Relaxed surfaces of Ag8Zn2Ga (C2/m)

Miller indices refer to the conventional cell with roughly a = 14.5 Å, b = 4.1 Å, c = 6.5 Å, beta = 107.0°. A slab's termination, or an adsorbate's site, needn't be the most stable one. Unless it was free, the lattice is the bulk crystal's, which may come from another functional.

A (112) slab (32 Ag, 4 Ga and 8 Zn atoms), relaxed in r2SCAN:
44
Lattice="7.4517 0 0 -0.4259 10.4781 0 0 0 21.5957" pbc="T T F"
Ag 2.49 5.527 7.219
Ga 5.146 6.409 7.232
Ag 2.995 8.38 7.207
Ag 3.915 0.758 7.3
Ag 6.79 1.672 7.282
Zn 1.906 2.653 7.317
Ag 4.555 3.604 7.289
Ag 0.279 7.375 7.31
Ag 5.682 9.309 7.32
Zn 0.879 10.254 7.309
Ag -0.158 4.509 7.352
Zn 0.859 5.884 9.542
Ag 5.058 2.056 9.607
Zn 0.19 2.96 9.612
Ag 2.85 3.936 9.606
Ag 3.479 6.787 9.603
Ag 1.403 8.743 9.575
Ga 4.032 9.626 9.59
Ag 7.12 0.077 9.663
Ag 2.331 1.137 9.666
Ag 5.672 4.915 9.701
Ag 6.21 7.69 9.784
Ag 1.095 4.331 11.811
Ag 5.4 0.405 11.929
Ag 0.612 1.465 11.933
Ag 1.634 7.105 11.895
Ga 3.274 2.395 12.005
Ag 5.903 3.277 12.021
Ag 3.827 5.233 11.993
Ag 4.456 8.084 11.99
Zn -0.336 9.061 11.984
Ag 2.248 9.964 11.988
Zn 6.447 6.136 12.054
Ag 0.012 7.511 14.244
Ag 3.817 0.784 14.296
Zn 6.427 1.766 14.287
Ag 1.624 2.711 14.276
Ag 7.027 4.645 14.285
Ag 2.751 8.416 14.307
Zn 5.4 9.367 14.279
Ag 0.516 10.348 14.313
Ag 4.311 3.64 14.388
Ga 2.16 5.611 14.364
Ag 4.816 6.493 14.376

A (112) slab with H2O added as an adsorbate (32 Ag, 4 Ga, 2 H, 1 O and 8 Zn atoms), relaxed in r2SCAN with the first 22 atoms held:
47
Lattice="7.4517 0 0 -0.4259 10.4781 0 0 0 21.5957" pbc="T T F"
Ag 6.79 1.672 6.032
Ag 4.555 3.604 6.039
Ag 2.49 5.527 5.969
Ga 5.146 6.409 5.982
Ag 2.995 8.38 5.957
Ag 3.915 0.758 6.05
Zn 1.906 2.653 6.067
Ag -0.158 4.509 6.102
Ag 0.279 7.375 6.06
Ag 5.682 9.309 6.07
Zn 0.879 10.254 6.059
Zn 0.859 5.884 8.292
Ag 1.403 8.743 8.325
Ga 4.032 9.626 8.34
Ag 7.12 0.077 8.413
Ag 2.331 1.137 8.416
Ag 5.058 2.056 8.357
Zn 0.19 2.96 8.362
Ag 2.85 3.936 8.356
Ag 3.479 6.787 8.353
Ag 5.672 4.915 8.451
Ag 6.21 7.69 8.534
Ag 1.074 4.354 10.553
Ag 5.39 0.42 10.696
Ag 0.588 1.483 10.69
Ga 3.257 2.397 10.735
Ag 3.81 5.258 10.743
Ag 1.603 7.119 10.655
Ag 4.433 8.104 10.741
Zn -0.368 9.068 10.734
Ag 2.226 9.976 10.724
Ag 5.878 3.281 10.803
Zn 6.426 6.164 10.797
Ag 3.764 0.817 13.028
Ag 1.581 2.757 13.013
Ag 6.986 4.694 13.03
Ag -0.024 7.541 13.018
Zn 5.353 9.402 13.039
Ag 0.488 10.365 13.042
Ag 4.241 3.689 13.124
Ga 2.113 5.652 13.147
Ag 2.717 8.446 13.068
Zn 6.379 1.786 13.154
Ag 4.776 6.529 13.154
O 6.293 1.975 15.461
H 6.234 2.926 15.625
H 5.423 1.622 15.691

A (112) slab with NH3 added as an adsorbate (32 Ag, 4 Ga, 3 H, 1 N and 8 Zn atoms), relaxed in r2SCAN with the first 22 atoms held:
48
Lattice="7.4517 0 0 -0.4259 10.4781 0 0 0 21.5957" pbc="T T F"
Ag 6.79 1.672 6.032
Ag 4.555 3.604 6.039
Ag 2.49 5.527 5.969
Ga 5.146 6.409 5.982
Ag 2.995 8.38 5.957
Ag 3.915 0.758 6.05
Zn 1.906 2.653 6.067
Ag -0.158 4.509 6.102
Ag 0.279 7.375 6.06
Ag 5.682 9.309 6.07
Zn 0.879 10.254 6.059
Zn 0.859 5.884 8.292
Ag 1.403 8.743 8.325
Ga 4.032 9.626 8.34
Ag 7.12 0.077 8.413
Ag 2.331 1.137 8.416
Ag 5.058 2.056 8.357
Zn 0.19 2.96 8.362
Ag 2.85 3.936 8.356
Ag 3.479 6.787 8.353
Ag 5.672 4.915 8.451
Ag 6.21 7.69 8.534
Ag 1.07 4.367 10.544
Ag 5.411 0.432 10.735
Ag 0.591 1.495 10.685
Ga 3.267 2.401 10.713
Ag 3.807 5.263 10.738
Ag 1.602 7.126 10.659
Ag 4.429 8.109 10.727
Zn -0.362 9.067 10.721
Ag 2.239 9.98 10.707
Ag 5.881 3.284 10.823
Zn 6.422 6.173 10.797
Ag 3.74 0.83 13.018
Ag 1.593 2.784 12.981
Ag 6.992 4.719 13.028
Ag -0.02 7.555 13.028
Zn 5.345 9.382 13.023
Ag 0.488 10.368 13.004
Ag 4.235 3.715 13.123
Ga 2.114 5.674 13.15
Ag 4.776 6.546 13.148
Ag 2.717 8.46 13.067
Zn 6.365 1.829 13.181
N 6.432 1.855 15.359
H 5.819 1.14 15.737
H 7.375 1.674 15.69
H 6.136 2.757 15.718

A (112) slab with NH3 added as an adsorbate (32 Ag, 4 Ga, 3 H, 1 N and 8 Zn atoms), relaxed in r2SCAN with the first 22 atoms held:
48
Lattice="7.4517 0 0 -0.4259 10.4781 0 0 0 21.5957" pbc="T T F"
Ag 6.79 1.672 6.032
Ag 4.555 3.604 6.039
Ag 2.49 5.527 5.969
Ga 5.146 6.409 5.982
Ag 2.995 8.38 5.957
Ag 3.915 0.758 6.05
Zn 1.906 2.653 6.067
Ag -0.158 4.509 6.102
Ag 0.279 7.375 6.06
Ag 5.682 9.309 6.07
Zn 0.879 10.254 6.059
Zn 0.859 5.884 8.292
Ag 1.403 8.743 8.325
Ga 4.032 9.626 8.34
Ag 7.12 0.077 8.413
Ag 2.331 1.137 8.416
Ag 5.058 2.056 8.357
Zn 0.19 2.96 8.362
Ag 2.85 3.936 8.356
Ag 3.479 6.787 8.353
Ag 5.672 4.915 8.451
Ag 6.21 7.69 8.534
Ag 1.079 4.354 10.554
Ag 1.61 7.112 10.634
Ag 0.602 1.487 10.659
Ag 3.81 5.252 10.745
Ag 4.436 8.1 10.721
Zn -0.336 9.063 10.709
Ag 5.397 0.423 10.761
Ga 3.281 2.343 10.798
Ag 5.887 3.301 10.757
Zn 6.434 6.154 10.816
Ag 2.244 10.002 10.768
Zn 6.455 1.836 13.014
Ag 1.61 2.755 12.993
Ag 0.02 7.499 13.026
Ag 2.723 8.388 13.029
Zn 5.403 9.306 13.013
Ag 0.45 10.351 13.028
Ag 4.292 3.673 13.121
Ag 6.999 4.657 13.064
Ag 4.806 6.517 13.146
Ag 3.834 0.779 13.16
Ga 2.14 5.604 13.154
N 3.605 0.719 15.555
H 2.665 10.371 15.84
H 3.09 1.534 15.868
H 4.503 0.71 16.025

A (51-1) slab (32 Ag, 4 Ga and 8 Zn atoms), relaxed in r2SCAN:
44
Lattice="7.6632 0 0 0.2753 10.1706 0 0 0 21.5516" pbc="T T F"
Ga 7.65 0.067 7.194
Ag 7.089 2.918 7.224
Zn 6.389 5.617 7.221
Ag 3.657 6.493 7.176
Ag 0.845 7.325 7.199
Ag 4.969 0.97 7.325
Ag 2.11 1.904 7.256
Ag 4.327 3.754 7.269
Zn 1.588 4.656 7.291
Ag 3.035 9.277 7.266
Ag 5.85 8.317 7.359
Zn 4.164 8.143 9.511
Ag 1.315 9.03 9.523
Ag 0.476 1.631 9.644
Ga 5.428 2.594 9.612
Ag 2.683 3.512 9.599
Ag 7.555 4.472 9.576
Ag 4.859 5.457 9.594
Ag 2.105 6.296 9.565
Ag 3.27 0.66 9.678
Zn 7.002 7.179 9.651
Ag 6.239 9.885 9.743
Ag 2.675 8.025 11.808
Zn 1.637 0.56 11.9
Ga 3.211 5.145 11.94
Ag 0.5 6.108 11.908
Ag 5.369 7.08 11.873
Ag 6.534 1.443 11.987
Ag 3.78 2.282 11.957
Ag 1.084 3.268 11.975
Ag 5.956 4.227 11.952
Ag 7.599 8.88 12.029
Zn 4.75 9.767 12.041
Ag 3.67 6.769 14.227
Ag 3.064 9.593 14.193
Zn 2.25 2.122 14.33
Zn 7.051 3.083 14.26
Ag 4.312 3.985 14.283
Ag 1.55 4.821 14.328
Ag 6.529 5.835 14.296
Ag 5.879 8.633 14.285
Ag 0.131 0.414 14.353
Ag 4.982 1.246 14.375
Ga 0.989 7.673 14.358

A (51-1) slab with H2O added as an adsorbate (32 Ag, 4 Ga, 2 H, 1 O and 8 Zn atoms), relaxed in r2SCAN with the first 22 atoms held:
47
Lattice="7.6632 0 0 0.2753 10.1706 0 0 0 21.5516" pbc="T T F"
Ga 7.65 0.067 5.944
Ag 3.657 6.493 5.926
Ag 0.845 7.325 5.949
Ag 2.11 1.904 6.006
Ag 7.089 2.918 5.974
Ag 4.327 3.754 6.019
Zn 1.588 4.656 6.041
Zn 6.389 5.617 5.971
Ag 3.035 9.277 6.016
Ag 4.969 0.97 6.075
Ag 5.85 8.317 6.109
Ag 2.683 3.512 8.349
Ag 7.555 4.472 8.326
Ag 4.859 5.457 8.344
Ag 2.105 6.296 8.315
Zn 4.164 8.143 8.261
Ag 1.315 9.03 8.273
Ag 3.27 0.66 8.428
Ag 0.476 1.631 8.394
Ga 5.428 2.594 8.362
Zn 7.002 7.179 8.401
Ag 6.239 9.885 8.493
Zn 1.652 0.55 10.648
Ag 5.373 7.081 10.619
Ag 2.675 8.015 10.557
Ag 6.533 1.445 10.719
Ag 3.77 2.271 10.727
Ag 5.974 4.222 10.693
Ga 3.245 5.144 10.661
Ag 0.506 6.11 10.656
Ag 1.101 3.256 10.753
Ag 7.601 8.877 10.78
Zn 4.748 9.756 10.766
Ag 3.061 9.619 12.922
Zn 7.058 3.094 12.999
Ag 4.312 4.009 12.986
Ag 6.529 5.86 13.036
Ag 3.664 6.789 12.969
Ag 5.868 8.655 13.027
Ag 0.128 0.413 13.087
Ag 4.993 1.257 13.096
Ag 1.548 4.853 13.065
Ga 0.989 7.71 13.148
Zn 2.225 2.154 13.249
O 2.431 2.166 15.553
H 2.847 1.312 15.732
H 3.119 2.823 15.725

A (51-1) slab with NH3 added as an adsorbate (32 Ag, 4 Ga, 3 H, 1 N and 8 Zn atoms), relaxed in r2SCAN with the first 22 atoms held:
48
Lattice="7.6632 0 0 0.2753 10.1706 0 0 0 21.5516" pbc="T T F"
Ga 7.65 0.067 5.944
Ag 3.657 6.493 5.926
Ag 0.845 7.325 5.949
Ag 2.11 1.904 6.006
Ag 7.089 2.918 5.974
Ag 4.327 3.754 6.019
Zn 1.588 4.656 6.041
Zn 6.389 5.617 5.971
Ag 3.035 9.277 6.016
Ag 4.969 0.97 6.075
Ag 5.85 8.317 6.109
Ag 2.683 3.512 8.349
Ag 7.555 4.472 8.326
Ag 4.859 5.457 8.344
Ag 2.105 6.296 8.315
Zn 4.164 8.143 8.261
Ag 1.315 9.03 8.273
Ag 3.27 0.66 8.428
Ag 0.476 1.631 8.394
Ga 5.428 2.594 8.362
Zn 7.002 7.179 8.401
Ag 6.239 9.885 8.493
Zn 1.669 0.553 10.628
Ga 3.246 5.161 10.637
Ag 0.501 6.118 10.634
Ag 5.368 7.103 10.595
Ag 2.674 8.019 10.57
Ag 3.797 2.303 10.664
Ag 5.993 4.227 10.744
Ag 6.549 1.452 10.76
Ag 1.094 3.262 10.781
Ag 7.606 8.876 10.765
Zn 4.74 9.768 10.763
Ag 4.267 4.013 12.967
Ag 1.562 4.916 13.034
Ag 6.522 5.915 12.995
Ag 3.708 6.798 12.978
Ag 5.881 8.686 13.023
Ag 3.061 9.585 12.956
Ag 0.155 0.386 13.06
Ag 4.942 1.252 13.058
Zn 2.276 2.121 13.054
Zn 7.083 3.097 13.089
Ga 0.994 7.69 13.143
N 7.025 3.182 15.263
H 6.718 2.293 15.646
H 0.282 3.392 15.639
H 6.381 3.903 15.574

A (51-1) slab with NH3 added as an adsorbate (32 Ag, 4 Ga, 3 H, 1 N and 8 Zn atoms), relaxed in r2SCAN with the first 22 atoms held:
48
Lattice="7.6632 0 0 0.2753 10.1706 0 0 0 21.5516" pbc="T T F"
Ga 7.65 0.067 5.944
Ag 3.657 6.493 5.926
Ag 0.845 7.325 5.949
Ag 2.11 1.904 6.006
Ag 7.089 2.918 5.974
Ag 4.327 3.754 6.019
Zn 1.588 4.656 6.041
Zn 6.389 5.617 5.971
Ag 3.035 9.277 6.016
Ag 4.969 0.97 6.075
Ag 5.85 8.317 6.109
Ag 2.683 3.512 8.349
Ag 7.555 4.472 8.326
Ag 4.859 5.457 8.344
Ag 2.105 6.296 8.315
Zn 4.164 8.143 8.261
Ag 1.315 9.03 8.273
Ag 3.27 0.66 8.428
Ag 0.476 1.631 8.394
Ga 5.428 2.594 8.362
Zn 7.002 7.179 8.401
Ag 6.239 9.885 8.493
Ag 2.688 8.044 10.537
Zn 1.641 0.561 10.624
Ag 5.387 7.082 10.632
Ag 6.543 1.445 10.73
Ag 3.789 2.277 10.69
Ag 1.101 3.265 10.739
Ag 5.972 4.218 10.691
Ga 3.246 5.123 10.656
Ag 0.532 6.108 10.654
Ag 7.587 8.874 10.846
Zn 4.794 9.748 10.823
Ag 3.639 6.746 12.906
Ag 3.021 9.611 12.91
Zn 7.057 3.083 13.013
Ag 4.319 3.999 13.018
Ag 6.557 5.82 13.004
Ag 0.13 0.456 13.101
Ag 4.97 1.269 13.087
Zn 2.274 2.127 13.104
Ag 1.548 4.793 13.114
Ga 1.034 7.647 13.102
Ag 5.859 8.636 13.108
N 5.634 8.479 15.481
H 5.527 7.516 15.779
H 4.812 8.994 15.774
H 6.441 8.87 15.952
